Computed properties of MgSnTeO6 (P312)

This crystal was built from CdGeTeO6 (P312; itself a constructed crystal) by replacing Ge by Sn, then replacing Cd by Mg.

Our DFT code relaxed the cell in r2SCAN, with our DFT code's soft PAW datasets, plane waves to 500 eV, Gaussian smearing of 0.02 eV. That geometry also served for the hybrid HSE06 (VASP). A copy was also relaxed with PBEsol (our DFT code).

Computing times, on virtual CPUs of a shared AMD EPYC server
Method | k-points | One run
r2SCAN (our DFT code) | 5×5×5 | 22 s on 1 CPU
PBEsol (our DFT code) | 5×5×5 | 16 s on 1 CPU
SCAN+rVV10 (VASP) | 5×5×5 | not given
HSE06 (VASP) | 3×3×3 | not given
DD-r2SCANH (our DFT code) | 3×3×3 | 48 s on 1 CPU
RPA@r2SCAN (VASP) | n/a | not given
HSE06+BSE (VASP) | 8×8×8 | not given
One run is the wall time to compute the 9-atom cell from scratch, at fixed geometry with those k-points, plus any analysis of its bands, orbitals and charges, which differs between methods. One run of DD-r2SCANH (our DFT code) leaves out the run for its permittivity. The time of a method with +BSE in its name includes its semilocal bands and screening, but not the run whose gap it borrows. The RPA's time for a cell covers about twenty starts of its program, on the primitive cell and several k-meshes, which count as one run.

Spin-orbit coupling is left out of the properties listed below, though the crystal holds Te.

Property | r2SCAN | HSE06 | PBEsol
Band gap (eV) | 2.90 | 4.01 | 2.06
Formation energy (eV/atom) | −1.754 | n/a | −1.650
Volume per atom (Å³) | 11.75 | n/a | 11.83
Mean static permittivity | 9.8 | n/a | 10.7
Bulk modulus (GPa) | n/a | n/a | 117
Harmonic-mean electron mass (m_e) | 0.339 | n/a | 0.308

In r2SCAN the gap is indirect; the valence edge is mainly O p; the conduction edge is mainly O p, O s and Te s. The hybrid DD-r2SCANH in our DFT code disagrees on the band gap, giving 5.56 eV. Excitons were added by the Bethe-Salpeter equation (HSE06+BSE, in VASP), on r2SCAN bands moved rigidly to the gap of HSE06. In tests, such excitons' binding energies lay 10 to 90% above those of published calculations. The ions are held still. In a polar crystal their screening weakens the real binding, at times severalfold if it is well under 1 eV. The equation's k-mesh and limited bands can put its refractive index 5% off, or 10% near the absorption edge. HSE06's gap is often 1 to 3 eV too narrow in a wide-gap crystal, and about 1 eV in a thin film, which puts the excitons too low by as much, and an index up to 15% too high. In HSE06+BSE, the lowest direct exciton's binding energy is 0.47 eV, the lowest bright exciton's energy is 3.70 eV and the mean refractive index at 589 nm is 1.93. The binding energy counts from the smallest direct gap, and that exciton is bright.

At 0 K, r2SCAN finds no imaginary vibration at the zone centre. The RPA's numerical error is about 5 meV per atom in a crystal with a clear gap and 15 in one without, or at times three times that, so it doesn't resolve smaller differences. In RPA@r2SCAN (VASP), at the r2SCAN geometry, this crystal's formation energy from the elements is −1.817 eV/atom.

The crystal is trigonal (P312). Its primitive cell in POSCAR format:
MgSnTeO6
1.0
5.1935 0 0
-2.5967 4.4977 0
0 0 4.5281
O Sn Mg Te
6 1 1 1
Direct
0.9818 0.3411 0.7351
0.6589 0.6407 0.7351
0.3593 0.0182 0.7351
0.6589 0.0182 0.2649
0.3593 0.3411 0.2649
0.9818 0.6407 0.2649
0.3333 0.6667 0.5
0 0 0
0.6667 0.3333 0.5

Mg has 6 O at 2.18 Å; Sn has 6 O at 2.06 Å; Te has 6 O at 1.94 Å.